Relaxed structures from a DFT study of SiH2(NEt2)2 adsorbed on fluorinated α-Al2O3(0001), with 15.3 bridging F per nm²

They can include metastable forms and reference structures, such as a clean host or a free molecule. Learned potentials proposed many of the starting structures, and made any amorphous part.

The free adsorbate (C8H22N2Si), relaxed in r2SCAN+rVV10:
33
C8H22N2Si
Si 0.742 1.033 -0.423
H 1.246 1.195 -1.816
H 1.19 2.166 0.436
C -2.293 -0.999 -0.158
C -1.779 0.139 -1.032
N -0.963 1.104 -0.304
C -1.694 2.132 0.419
C -2.187 3.273 -0.465
H -1.456 -1.574 0.242
H -2.875 -0.617 0.683
H -2.934 -1.673 -0.73
H -1.181 -0.279 -1.85
H -2.621 0.654 -1.51
H -2.545 1.675 0.94
H -1.042 2.538 1.197
H -2.828 2.905 -1.269
H -1.341 3.79 -0.921
H -2.762 3.997 0.116
C 1.459 -2.567 -1.306
C 2.2 -1.337 -0.792
N 1.382 -0.483 0.055
C 1.178 -0.947 1.421
C 2.377 -0.707 2.333
H 0.606 -2.27 -1.918
H 1.086 -3.182 -0.485
H 2.118 -3.191 -1.914
H 3.102 -1.65 -0.251
H 2.548 -0.746 -1.643
H 0.3 -0.432 1.828
H 0.921 -2.013 1.419
H 3.266 -1.221 1.966
H 2.603 0.359 2.391
H 2.175 -1.072 3.343

A slab (Al42C8F42H22N2O42Si), relaxed in r2SCAN+rVV10 with the first 28 atoms held:
159
Lattice="12.5758 0 0 -6.2879 10.891 0 0 0 30" pbc="T T F"
F 10.91 0.639 5
F 1.387 1.123 5.001
F 3.873 1.349 5.001
F 6.419 2.195 5.001
F 9.472 2.679 5
F -0.618 2.905 5
F 1.928 3.751 5
F 4.981 4.235 5
F 7.466 4.461 5
F -2.563 5.307 5
F 0.489 5.791 5
F 2.975 6.017 5
F 5.521 6.863 5
F -4.002 7.347 5
F -1.516 7.573 5
F 1.03 8.419 5.001
F 4.082 8.903 5
F 6.568 9.129 5
F -3.462 9.975 5
F -0.409 10.459 5
F 2.077 10.684 5
Al 5.391 1.038 5.824
Al 0.899 2.593 5.824
Al 8.984 4.149 5.824
Al 4.492 5.705 5.824
Al 0.001 7.261 5.824
Al -4.49 8.817 5.824
Al 3.594 10.373 5.824
Al 2.696 0.519 6.153
Al 10.781 2.075 6.152
Al 6.289 3.631 6.152
Al 1.797 5.186 6.152
Al -2.694 6.742 6.152
Al 5.391 8.299 6.152
Al 0.899 9.854 6.152
O 4.281 0.077 7.066
O 6.779 0.557 7.066
O 9.605 0.924 7.065
O -0.211 1.632 7.066
O 2.287 2.113 7.066
O 5.114 2.481 7.066
O 7.872 3.189 7.065
O 10.371 3.669 7.065
O 0.622 4.036 7.065
O 3.382 4.744 7.066
O 5.88 5.224 7.066
O 8.706 5.592 7.065
O -1.11 6.3 7.066
O 1.389 6.78 7.066
O 4.215 7.148 7.066
O 6.975 7.856 7.066
O -3.102 8.335 7.065
O -0.276 8.704 7.066
O 2.483 9.412 7.066
O 4.981 9.892 7.066
O -4.767 10.259 7.066
Al 0.001 0 7.884
Al 8.086 1.557 7.88
Al 3.594 3.112 7.882
Al -0.897 4.668 7.88
Al 7.187 6.224 7.88
Al 2.695 7.78 7.88
Al -1.796 9.336 7.881
Al 5.391 1.038 8.425
Al 0.899 2.594 8.426
Al 8.983 4.151 8.425
Al 4.492 5.705 8.425
Al 0.001 7.261 8.426
Al -4.491 8.818 8.426
Al 3.595 10.374 8.425
O 8.362 0.113 9.241
O 11.189 0.483 9.241
O 1.114 0.963 9.242
O 3.871 1.67 9.242
O 6.697 2.039 9.242
O 9.196 2.518 9.239
O -0.621 3.228 9.238
O 2.206 3.595 9.243
O 4.706 4.074 9.243
O 7.463 4.781 9.243
O -2.287 5.153 9.241
O 0.215 5.63 9.243
O 2.972 6.336 9.243
O 5.798 6.706 9.241
O 8.299 7.185 9.241
O -1.519 7.893 9.243
O 1.308 8.262 9.242
O 3.806 8.741 9.241
O 6.565 9.45 9.24
O -3.181 9.818 9.24
O -0.682 10.297 9.242
Al 2.697 0.519 10.161
Al 10.781 2.078 10.158
Al 6.288 3.632 10.164
Al 1.797 5.186 10.164
Al -2.695 6.744 10.163
Al 5.391 8.301 10.157
Al 0.899 9.854 10.162
Al 0.002 0.005 10.485
Al 8.086 1.557 10.473
Al 3.594 3.112 10.478
Al -0.898 4.67 10.476
Al 7.186 6.225 10.476
Al 2.696 7.778 10.475
Al -1.795 9.336 10.476
F 7.06 0.402 11.313
F 9.603 1.243 11.303
F -0.482 1.482 11.3
F 2.566 1.955 11.31
F 5.109 2.799 11.312
F 7.601 3.024 11.312
F -1.931 3.517 11.305
F 0.615 4.356 11.312
F 3.108 4.58 11.312
F 6.158 5.071 11.312
F 8.699 5.914 11.314
F -1.385 6.138 11.312
F 1.668 6.625 11.313
F 4.211 7.47 11.312
F 6.704 7.701 11.301
F -2.825 8.182 11.312
F -0.28 9.024 11.312
F 2.209 9.246 11.31
F 5.257 9.736 11.307
F -4.764 10.567 11.3
F -2.278 10.805 11.309
H 3.755 9.942 13.363
H 0.17 0.175 13.55
H 8.807 0.272 13.559
H 7.241 8.924 13.629
H 9.105 2.532 13.673
H 7.21 6.462 13.77
H 5.545 7.077 13.806
H 10.714 3.076 14.147
C 3.194 10.503 14.116
H 1.656 8.995 14.339
C 6.491 7.044 14.351
C 9.731 2.79 14.529
C 7.031 8.449 14.59
Si 12.089 0.051 14.88
N 10.418 0.417 14.895
H 9.284 3.658 15.019
C 2.378 9.531 14.96
H -4.58 8.376 15.113
H 6.325 6.508 15.287
N 6.103 9.31 15.313
H 3.033 8.801 15.438
C 9.862 1.619 15.499
H 1.824 10.055 15.741
H 0.093 1.063 15.812
H 8.881 1.383 15.93
H 10.502 1.915 16.335
H 5.173 7.912 16.585
C 5.711 8.866 16.646
H 4.985 9.59 17.031
H 7.573 7.96 17.321
C 6.871 8.737 17.628
H -5.158 9.678 17.702
H 6.502 8.473 18.62

A slab (Al42C8F42H22N2O42Si), relaxed in r2SCAN+rVV10 with the first 28 atoms held:
159
Lattice="12.5758 0 0 -6.2879 10.891 0 0 0 30" pbc="T T F"
F 10.91 0.639 5
F 1.387 1.123 5.001
F 3.873 1.349 5.001
F 6.419 2.195 5.001
F 9.472 2.679 5
F -0.618 2.905 5
F 1.928 3.751 5
F 4.981 4.235 5
F 7.466 4.461 5
F -2.563 5.307 5
F 0.489 5.791 5
F 2.975 6.017 5
F 5.521 6.863 5
F -4.002 7.347 5
F -1.516 7.573 5
F 1.03 8.419 5.001
F 4.082 8.903 5
F 6.568 9.129 5
F -3.462 9.975 5
F -0.409 10.459 5
F 2.077 10.684 5
Al 5.391 1.038 5.824
Al 0.899 2.593 5.824
Al 8.984 4.149 5.824
Al 4.492 5.705 5.824
Al 0.001 7.261 5.824
Al -4.49 8.817 5.824
Al 3.594 10.373 5.824
Al 2.696 0.519 6.153
Al 10.78 2.075 6.152
Al 6.289 3.631 6.152
Al 1.797 5.186 6.152
Al -2.694 6.742 6.152
Al 5.391 8.299 6.152
Al 0.899 9.854 6.152
O 4.28 0.076 7.066
O 6.778 0.556 7.066
O 9.605 0.924 7.065
O -0.211 1.632 7.066
O 2.287 2.112 7.066
O 5.113 2.48 7.066
O 7.873 3.188 7.065
O 10.371 3.668 7.065
O 0.622 4.036 7.065
O 3.382 4.744 7.065
O 5.88 5.224 7.065
O 8.706 5.591 7.065
O -1.11 6.3 7.066
O 1.388 6.779 7.065
O 4.215 7.147 7.065
O 6.975 7.856 7.065
O -3.102 8.336 7.065
O -0.277 8.704 7.066
O 2.483 9.412 7.065
O 4.981 9.891 7.065
O -4.767 10.259 7.066
Al 0.001 0 7.882
Al 8.086 1.556 7.879
Al 3.594 3.112 7.881
Al -0.897 4.668 7.881
Al 7.187 6.224 7.879
Al 2.695 7.78 7.879
Al -1.796 9.335 7.881
Al 5.389 1.038 8.425
Al 0.899 2.593 8.425
Al 8.984 4.15 8.425
Al 4.492 5.705 8.425
Al 0 7.26 8.425
Al -4.49 8.817 8.425
Al 3.594 10.373 8.425
O 8.361 0.113 9.241
O 11.188 0.483 9.24
O 1.113 0.961 9.241
O 3.87 1.669 9.242
O 6.696 2.039 9.242
O 9.197 2.517 9.24
O -0.621 3.226 9.24
O 2.206 3.594 9.241
O 4.706 4.073 9.242
O 7.463 4.78 9.241
O -2.286 5.15 9.242
O 0.214 5.629 9.242
O 2.971 6.336 9.241
O 5.799 6.706 9.239
O 8.3 7.184 9.239
O -1.519 7.892 9.242
O 1.307 8.261 9.24
O 3.807 8.739 9.24
O 6.566 9.449 9.24
O -3.183 9.818 9.242
O -0.684 10.297 9.242
Al 2.695 0.519 10.164
Al 10.782 2.075 10.158
Al 6.288 3.631 10.161
Al 1.796 5.186 10.163
Al -2.694 6.743 10.163
Al 5.391 8.299 10.159
Al 0.898 9.854 10.16
Al 0.001 0 10.48
Al 8.083 1.557 10.473
Al 3.593 3.112 10.476
Al -0.898 4.668 10.477
Al 7.189 6.225 10.472
Al 2.696 7.778 10.473
Al -1.797 9.336 10.478
F 7.06 0.4 11.313
F 9.6 1.244 11.306
F -0.485 1.471 11.306
F 2.565 1.958 11.311
F 5.108 2.802 11.313
F 7.599 3.025 11.311
F -1.928 3.512 11.309
F 0.617 4.354 11.311
F 3.107 4.581 11.309
F 6.16 5.071 11.309
F 8.701 5.91 11.31
F -1.383 6.136 11.311
F 1.669 6.625 11.312
F 4.211 7.465 11.309
F 6.703 7.694 11.302
F -2.825 8.18 11.31
F -0.281 9.023 11.311
F 2.208 9.246 11.306
F 5.253 9.737 11.303
F -4.772 10.578 11.31
F -2.28 10.805 11.31
H 3.302 10.719 13.386
H 3.796 9.045 13.453
H 4.779 4.75 13.573
H 10.579 1.811 13.716
H 3.762 6.19 13.739
H 6.222 6.738 13.692
H 6.697 8.98 13.763
H 1.418 9.304 14.131
C 3.501 9.893 14.078
H -0.304 1.639 14.186
C 4.505 5.567 14.243
C 11.259 1.782 14.569
C 5.74 6.383 14.606
C 2.227 9.526 14.831
N 4.622 10.226 14.948
Si 5.948 9.145 15.041
H -1.364 2.755 15.063
H 4.036 5.126 15.124
H 6.47 5.727 15.102
N 5.447 7.552 15.422
C 10.891 0.663 15.54
H 2.397 8.647 15.454
H 1.893 10.341 15.476
H 9.898 0.859 15.964
H 6.83 9.766 16.072
H 11.59 0.671 16.38
H 3.831 6.828 16.569
C 4.81 7.306 16.71
H 4.599 8.279 17.165
H 5.811 5.459 17.28
C 5.651 6.468 17.665
H 6.628 6.929 17.823
H 5.152 6.375 18.632

A slab (Al42C8F42H22N2O42Si), relaxed in r2SCAN+rVV10 with the first 28 atoms held:
159
Lattice="12.5758 0 0 -6.2879 10.891 0 0 0 30" pbc="T T F"
F 10.91 0.639 5
F 1.387 1.123 5.001
F 3.873 1.349 5.001
F 6.419 2.195 5.001
F 9.472 2.679 5
F -0.618 2.905 5
F 1.928 3.751 5
F 4.981 4.235 5
F 7.466 4.461 5
F -2.563 5.307 5
F 0.489 5.791 5
F 2.975 6.017 5
F 5.521 6.863 5
F -4.002 7.347 5
F -1.516 7.573 5
F 1.03 8.419 5.001
F 4.082 8.903 5
F 6.568 9.129 5
F -3.462 9.975 5
F -0.409 10.459 5
F 2.077 10.684 5
Al 5.391 1.038 5.824
Al 0.899 2.593 5.824
Al 8.984 4.149 5.824
Al 4.492 5.705 5.824
Al 0.001 7.261 5.824
Al -4.49 8.817 5.824
Al 3.594 10.373 5.824
Al 2.696 0.519 6.153
Al 10.78 2.075 6.152
Al 6.289 3.631 6.153
Al 1.797 5.186 6.153
Al -2.694 6.742 6.152
Al 5.39 8.298 6.152
Al 0.899 9.854 6.152
O 4.28 0.076 7.066
O 6.778 0.556 7.065
O 9.605 0.924 7.065
O -0.212 1.632 7.066
O 2.287 2.112 7.066
O 5.113 2.48 7.066
O 7.873 3.188 7.065
O 10.372 3.668 7.066
O 0.622 4.036 7.066
O 3.381 4.744 7.066
O 5.88 5.224 7.066
O 8.707 5.592 7.065
O -1.11 6.3 7.066
O 1.388 6.779 7.066
O 4.215 7.148 7.065
O 6.975 7.856 7.065
O -3.103 8.335 7.066
O -0.277 8.703 7.066
O 2.483 9.412 7.065
O 4.981 9.892 7.065
O -4.767 10.26 7.066
Al 0.001 0 7.88
Al 8.085 1.556 7.879
Al 3.594 3.112 7.881
Al -0.897 4.668 7.881
Al 7.187 6.223 7.88
Al 2.696 7.78 7.879
Al -1.796 9.335 7.882
Al 5.389 1.037 8.425
Al 0.9 2.594 8.426
Al 8.984 4.149 8.425
Al 4.491 5.705 8.425
Al 0 7.261 8.426
Al -4.49 8.817 8.425
Al 3.593 10.374 8.424
O 8.36 0.112 9.24
O 11.189 0.484 9.239
O 1.113 0.962 9.242
O 3.87 1.669 9.242
O 6.698 2.037 9.238
O 9.198 2.517 9.24
O -0.621 3.225 9.242
O 2.206 3.595 9.243
O 4.706 4.072 9.24
O 7.464 4.781 9.239
O -2.285 5.15 9.241
O 0.214 5.629 9.242
O 2.971 6.337 9.241
O 5.798 6.706 9.24
O 8.298 7.184 9.24
O -1.52 7.892 9.242
O 1.307 8.262 9.241
O 3.806 8.742 9.238
O 6.565 9.45 9.238
O -3.184 9.818 9.242
O -0.685 10.296 9.242
Al 2.696 0.519 10.164
Al 10.781 2.074 10.16
Al 6.29 3.628 10.156
Al 1.797 5.187 10.164
Al -2.695 6.743 10.161
Al 5.389 8.302 10.155
Al 0.898 9.854 10.163
Al 0.001 0.002 10.475
Al 8.086 1.553 10.472
Al 3.595 3.112 10.477
Al -0.897 4.667 10.476
Al 7.185 6.225 10.476
Al 2.692 7.781 10.473
Al -1.797 9.335 10.478
F 7.056 0.402 11.31
F 9.602 1.236 11.304
F -0.485 1.471 11.309
F 2.566 1.958 11.312
F 5.112 2.796 11.307
F 7.603 3.024 11.302
F -1.928 3.512 11.311
F 0.617 4.355 11.312
F 3.111 4.583 11.31
F 6.158 5.063 11.303
F 8.701 5.91 11.308
F -1.386 6.134 11.312
F 1.666 6.625 11.31
F 4.208 7.47 11.303
F 6.703 7.702 11.298
F -2.826 8.179 11.31
F -0.281 9.021 11.31
F 2.21 9.249 11.309
F 5.257 9.738 11.306
F -4.773 10.577 11.31
F -2.282 10.804 11.311
H 5.212 6.418 13.179
H 8.993 4.411 13.437
H 8.949 1.943 13.726
H 4.562 4.224 13.678
H 7.364 3.878 13.777
H -2.62 6.382 13.755
H 6.846 6.603 13.796
H 5.651 8.763 13.896
H 3.035 6.187 13.991
C 5.786 6.61 14.087
C 8.362 3.977 14.22
H 2.262 4.668 14.437
C 8.889 2.596 14.6
C 5.435 7.988 14.636
C 4.412 4.656 14.681
C 3.062 5.362 14.707
C -2.695 6.711 14.793
H -3.454 7.496 14.842
H 4.379 8.047 14.903
H 9.89 2.662 15.031
N 5.535 5.515 15.02
H -1.731 7.143 15.074
H 8.234 2.126 15.336
N 8.273 4.894 15.348
H 4.399 3.82 15.384
H 6.017 8.204 15.534
H -2.244 4.827 15.747
C -3.063 5.557 15.722
H 2.855 5.765 15.7
Si 6.767 5.101 16.142
H -3.164 5.935 16.742
H 6.236 3.881 16.814
H 7.045 6.157 17.153

A slab (Al42C8F42H22N2O42Si), relaxed in r2SCAN+rVV10 with the first 28 atoms held:
159
Lattice="12.5758 0 0 -6.2879 10.891 0 0 0 30" pbc="T T F"
F 10.91 0.639 5
F 1.387 1.123 5.001
F 3.873 1.349 5.001
F 6.419 2.195 5.001
F 9.472 2.679 5
F -0.618 2.905 5
F 1.928 3.751 5
F 4.981 4.235 5
F 7.466 4.461 5
F -2.563 5.307 5
F 0.489 5.791 5
F 2.975 6.017 5
F 5.521 6.863 5
F -4.002 7.347 5
F -1.516 7.573 5
F 1.03 8.419 5.001
F 4.082 8.903 5
F 6.568 9.129 5
F -3.462 9.975 5
F -0.409 10.459 5
F 2.077 10.684 5
Al 5.391 1.038 5.824
Al 0.899 2.593 5.824
Al 8.984 4.149 5.824
Al 4.492 5.705 5.824
Al 0.001 7.261 5.824
Al -4.49 8.817 5.824
Al 3.594 10.373 5.824
Al 2.696 0.519 6.152
Al 10.78 2.075 6.152
Al 6.289 3.631 6.152
Al 1.797 5.187 6.152
Al -2.694 6.742 6.152
Al 5.39 8.298 6.152
Al 0.899 9.854 6.152
O 4.28 0.076 7.066
O 6.778 0.556 7.066
O 9.604 0.924 7.066
O -0.212 1.632 7.065
O 2.286 2.112 7.065
O 5.113 2.48 7.066
O 7.873 3.188 7.066
O 10.371 3.668 7.065
O 0.622 4.036 7.065
O 3.381 4.744 7.065
O 5.88 5.224 7.066
O 8.706 5.592 7.066
O -1.11 6.3 7.065
O 1.388 6.78 7.066
O 4.215 7.147 7.066
O 6.975 7.856 7.066
O -3.103 8.335 7.066
O -0.277 8.703 7.066
O 2.483 9.412 7.066
O 4.981 9.892 7.065
O -4.768 10.259 7.066
Al 0 0 7.881
Al 8.085 1.556 7.881
Al 3.593 3.112 7.88
Al -0.898 4.668 7.879
Al 7.187 6.224 7.882
Al 2.696 7.78 7.882
Al -1.796 9.335 7.88
Al 5.39 1.038 8.425
Al 0.898 2.593 8.425
Al 8.983 4.15 8.425
Al 4.492 5.706 8.426
Al 0.001 7.261 8.425
Al -4.492 8.816 8.426
Al 3.593 10.373 8.426
O 8.361 0.114 9.241
O 11.187 0.483 9.242
O 1.111 0.961 9.241
O 3.869 1.668 9.241
O 6.697 2.039 9.241
O 9.196 2.518 9.242
O -0.624 3.224 9.239
O 2.206 3.595 9.238
O 4.705 4.073 9.241
O 7.463 4.781 9.242
O -2.286 5.151 9.242
O 0.213 5.629 9.24
O 2.972 6.336 9.242
O 5.799 6.706 9.242
O 8.299 7.185 9.242
O -1.52 7.892 9.242
O 1.307 8.262 9.242
O 3.807 8.741 9.24
O 6.564 9.448 9.242
O -3.185 9.818 9.242
O -0.685 10.297 9.242
Al 2.694 0.518 10.161
Al 10.779 2.074 10.162
Al 6.289 3.631 10.16
Al 1.798 5.186 10.159
Al -2.695 6.743 10.163
Al 5.389 8.298 10.164
Al 0.899 9.854 10.162
Al 0 0 10.476
Al 8.084 1.556 10.476
Al 3.593 3.111 10.474
Al -0.899 4.667 10.472
Al 7.186 6.224 10.479
Al 2.696 7.78 10.479
Al -1.797 9.336 10.475
F 7.054 0.402 11.311
F 9.599 1.243 11.311
F -0.485 1.47 11.31
F 2.558 1.959 11.304
F 5.109 2.794 11.305
F 7.597 3.024 11.312
F -1.926 3.513 11.311
F 0.617 4.343 11.298
F 3.106 4.577 11.311
F 6.157 5.066 11.31
F 8.702 5.91 11.311
F -1.381 6.135 11.312
F 1.664 6.623 11.308
F 4.211 7.469 11.307
F 6.701 7.693 11.31
F -2.823 8.18 11.312
F -0.282 9.022 11.31
F 2.211 9.253 11.306
F 5.259 9.738 11.31
F -4.773 10.578 11.31
F -2.282 10.806 11.311
H 1.652 4.662 13.638
H 0.472 5.954 13.566
H 4.314 6.01 13.642
H 0.683 8.183 13.613
H 4.935 1.442 13.667
H 5.114 3.889 13.705
H 3.304 2.12 13.822
H 2.274 8.799 14.072
C 4.27 2.009 14.322
C 1.062 5.343 14.259
H -0.553 3.926 14.528
C 1.289 8.521 14.455
C 4.875 3.373 14.638
H 0.818 9.418 14.865
Si 3.664 5.867 14.975
N 1.981 6.189 15.011
C 0.131 4.52 15.141
H 4.113 1.416 15.225
H 5.832 3.227 15.159
N 3.987 4.239 15.401
C 1.42 7.433 15.517
H 0.705 3.84 15.772
H -0.473 5.157 15.79
H 4.225 6.887 15.911
H 0.438 7.231 15.961
H 2.056 7.794 16.329
H 2.993 2.823 16.603
C 3.57 3.75 16.711
H 2.875 4.485 17.129
H 5.388 2.731 17.343
C 4.72 3.524 17.685
H 5.309 4.435 17.804
H 4.336 3.231 18.664

The free adsorbate (C8H22N2Si), relaxed in r2SCAN+rVV10:
33
C8H22N2Si
Si 0.887 0.927 -0.397
H 1.511 1.011 -1.747
H 1.459 1.974 0.499
C -2.547 -0.493 -0.321
C -1.707 0.458 -1.167
N -0.789 1.273 -0.38
C -1.369 2.445 0.257
C -1.561 3.628 -0.687
H -1.903 -1.2 0.203
H -3.13 0.05 0.424
H -3.244 -1.056 -0.945
H -1.125 -0.125 -1.888
H -2.363 1.106 -1.762
H -2.331 2.173 0.708
H -0.719 2.747 1.082
H -2.192 3.362 -1.537
H -0.597 3.962 -1.076
H -2.033 4.466 -0.171
C 1.448 -2.944 -0.92
C 2.087 -1.591 -0.632
N 1.215 -0.682 0.096
C 0.796 -1.108 1.426
C 1.943 -1.282 2.415
H 0.505 -2.817 -1.455
H 1.246 -3.502 -0.005
H 2.115 -3.553 -1.534
H 3.033 -1.746 -0.095
H 2.35 -1.108 -1.575
H 0.096 -0.357 1.806
H 0.222 -2.042 1.363
H 2.616 -2.086 2.114
H 2.526 -0.363 2.493
H 1.556 -1.531 3.405
